Relaxed crystal structures

Al2CrO6 (R3m), relaxed in r2SCAN:
{"group": "R3m", "cell": {"a": 6.268, "c": 18.222}, "sites": [["Al", "3a", 0, 0, 0], ["Al", "9b", 0.5002, 0.4998, -0.0031], ["O", "3a", 0, 0, 0.6506], ["O", "9b", 0.1662, 0.8338, 0.0027], ["Cr", "3a", 0, 0, 0.1921], ["Cr", "3a", 0, 0, 0.8026], ["O", "3a", 0, 0, 0.1033], ["O", "3a", 0, 0, 0.8927], ["O", "9b", 0.1391, 0.8609, 0.2274], ["O", "9b", 0.8597, 0.1403, 0.7682]]}

Sc2CrO6 (C2/c), relaxed in r2SCAN:
{"group": "C2/c", "cell": {"a": 11.9, "b": 4.848, "c": 7.645, "beta": 113.53}, "sites": [["Sc", "8f", 0.182, -0.0299, 0.0764], ["Cr", "4e", 0, 0.4469, 0.25], ["O", "8f", 0.0044, 0.2394, 0.4252], ["O", "8f", 0.1207, 0.3519, 0.8339], ["O", "8f", 0.2704, 0.3826, 0.6554]]}

Sc2CrO6 (C222), relaxed in r2SCAN:
{"group": "C222", "cell": {"a": 4.057, "b": 10.753, "c": 6.509}, "sites": [["Sc", "4k", 0.25, 0.25, 0.177], ["O", "4k", 0.25, 0.25, 0.87], ["Cr", "2d", 0, 0, 0.5], ["O", "8l", 0.2301, 0.0885, 0.3539]]}

KCrSbO6 (P21/m), relaxed in r2SCAN:
{"group": "P2_1/m", "cell": {"a": 8.548, "b": 5.939, "c": 6.013, "beta": 96.34}, "sites": [["Sb", "2a", 0, 0, 0], ["K", "2e", 0.3045, 0.25, 0.5409], ["Cr", "2e", 0.6658, 0.25, 0.1012], ["O", "2e", 0.5588, 0.25, 0.8678], ["O", "2e", 0.5607, 0.25, 0.304], ["O", "4f", 0.2129, 0.5215, 0.875], ["O", "2e", 0.9395, 0.25, 0.7919], ["O", "2e", 0.0793, 0.25, 0.1987]]}

KCrSbO6 (P2/c), relaxed in r2SCAN:
{"group": "P2/c", "cell": {"a": 5.623, "b": 8.801, "c": 5.941, "beta": 102.94}, "sites": [["Sb", "2a", 0, 0, 0], ["K", "2f", 0.5, 0.2904, 0.75], ["Cr", "2e", 0, 0.3474, 0.25], ["O", "4g", 0.997, 0.2319, 0.0198], ["O", "4g", 0.2375, -0.0118, 0.3005], ["O", "4g", 0.2388, 0.45, 0.3052]]}

CsCrSbO6 (P21/m), relaxed in r2SCAN:
{"group": "P2_1/m", "cell": {"a": 9.243, "b": 5.921, "c": 5.908, "beta": 91.1}, "sites": [["Sb", "2a", 0, 0, 0], ["Cs", "2e", 0.2999, 0.25, 0.5158], ["Cr", "2e", 0.6735, 0.25, -0.0308], ["O", "2e", 0.6219, 0.25, 0.7091], ["O", "2e", 0.5381, 0.25, 0.1304], ["O", "4f", 0.2209, 0.5208, 0.9733], ["O", "2e", 0.9975, 0.25, 0.7789], ["O", "2e", 0.0214, 0.25, 0.2188]]}

CsCrSbO6 (Pmma), relaxed in r2SCAN:
{"group": "Pmma", "cell": {"a": 5.91, "b": 5.872, "c": 9.466}, "sites": [["Sb", "2a", 0, 0, 0], ["Cr", "2e", 0.25, 0, 0.3238], ["Cs", "2f", 0.25, 0.5, 0.703], ["O", "4i", 0.0191, 0, 0.2166], ["O", "4k", 0.25, 0.2219, -0.0091], ["O", "4k", 0.25, 0.2231, 0.4195]]}
